Relaxed crystal structures

GaF3 (Cmcm), relaxed in r2SCAN:
{"group": "Cmcm", "cell": {"a": 7.204, "b": 12.325, "c": 7.284}, "sites": [["Ga", "4a", 0, 0, 0], ["Ga", "8d", 0.25, 0.25, 0], ["F", "4c", 0, 0.0413, 0.25], ["F", "8f", 0, 0.2841, 0.0512], ["F", "8g", 0.2098, 0.7163, 0.25], ["F", "16h", 0.1862, 0.104, 0.5468]]}

GaSnF7 (Imma), relaxed in r2SCAN:
{"group": "Imma", "cell": {"a": 7.18, "b": 10.984, "c": 6.774}, "sites": [["Ga", "4c", 0.25, 0.25, 0.25], ["Sn", "4b", 0, 0, 0.5], ["F", "4e", 0, 0.25, 0.1667], ["F", "8h", 0, 0.4556, 0.7692], ["F", "16j", 0.1957, 0.3706, 0.4413]]}

AgGaSnF7 (Imma), relaxed in r2SCAN:
{"group": "Imma", "cell": {"a": 7.355, "b": 10.772, "c": 7.979}, "sites": [["Ga", "4c", 0.25, 0.25, 0.25], ["Sn", "4b", 0, 0, 0.5], ["Ag", "4d", 0.25, 0.25, 0.75], ["F", "4e", 0, 0.25, 0.1887], ["F", "8h", 0, 0.3941, 0.7156], ["F", "16j", 0.2058, 0.3733, 0.4146]]}

GaTiF7 (Imma), relaxed in r2SCAN:
{"group": "Imma", "cell": {"a": 7.117, "b": 10.663, "c": 6.623}, "sites": [["Ga", "4c", 0.25, 0.25, 0.25], ["Ti", "4b", 0, 0, 0.5], ["F", "4e", 0, 0.25, 0.1572], ["F", "8h", 0, 0.4565, 0.7601], ["F", "16j", 0.1883, 0.3743, 0.4431]]}

PbGaF7 (Imma), relaxed in SCAN:
{"group": "Imma", "cell": {"a": 7.27, "b": 11.388, "c": 6.838}, "sites": [["Ga", "4c", 0.25, 0.25, 0.25], ["Pb", "4b", 0, 0, 0.5], ["F", "4e", 0, 0.25, 0.1751], ["F", "8h", 0, 0.4582, 0.7788], ["F", "16j", 0.2036, 0.3664, 0.4411]]}

TlGa3F12 (R-3m), relaxed in r2SCAN:
{"group": "R-3m", "cell": {"a": 7.217, "c": 18.774}, "sites": [["Tl", "3a", 0, 0, 0], ["Ga", "9d", 0.5, 0, 0.5], ["F", "18h", 0.8597, 0.1403, 0.0678], ["F", "18h", 0.1243, 0.8757, 0.1797]]}

PbGaF7 (P21), relaxed in r2SCAN:
{"group": "P2_1", "cell": {"a": 5.546, "b": 5.4, "c": 7.754, "beta": 102.07}, "sites": [["Pb", "2a", 0.1643, 0.25, 0.1964], ["Ga", "2a", 0.6889, 0.7444, 0.2734], ["F", "2a", 0.9083, 0.1082, -0.0165], ["F", "2a", 0.3557, 0.2195, 0.9714], ["F", "2a", 0.2931, 0.2339, 0.4841], ["F", "2a", 0.8997, 0.0181, 0.3009], ["F", "2a", 0.9631, 0.5206, 0.3054], ["F", "2a", 0.3896, 0.9284, 0.2464], ["F", "2a", 0.4921, 0.4523, 0.2643]]}

PbGaF7 (P3121), relaxed in r2SCAN:
{"group": "P3_121", "cell": {"a": 7.419, "c": 17.502}, "sites": [["Pb", "3a", 0.366, 0, "1/3"], ["Pb", "3b", 0.2564, 0, "5/6"], ["Ga", "6c", 0.8685, 0.4977, 0.3332], ["F", "6c", 0.6342, 0.5295, 0.309], ["F", "6c", 0.6854, 0.2203, 0.3601], ["F", "6c", 0.2729, 0.2247, 0.3614], ["F", "6c", 0.8566, 0.5736, 0.4354], ["F", "6c", 0.4596, 0.58, 0.4361], ["F", "6c", 0.3138, 0.9044, 0.44], ["F", "6c", 0.8423, 0.9607, 0.4195]]}

GaTiF7 (P3121), relaxed in r2SCAN:
{"group": "P3_121", "cell": {"a": 7.161, "c": 16.949}, "sites": [["Ti", "3a", 0.3569, 0, "1/3"], ["Ti", "3b", 0.2628, 0, "5/6"], ["Ga", "6c", 0.8576, 0.4982, 0.3317], ["F", "6c", 0.6322, 0.5491, 0.3018], ["F", "6c", 0.6509, 0.2105, 0.3587], ["F", "6c", 0.2735, 0.2111, 0.3585], ["F", "6c", 0.8352, 0.5805, 0.4365], ["F", "6c", 0.4637, 0.5819, 0.4372], ["F", "6c", 0.3084, 0.9086, 0.4332], ["F", "6c", 0.8336, 0.951, 0.4332]]}
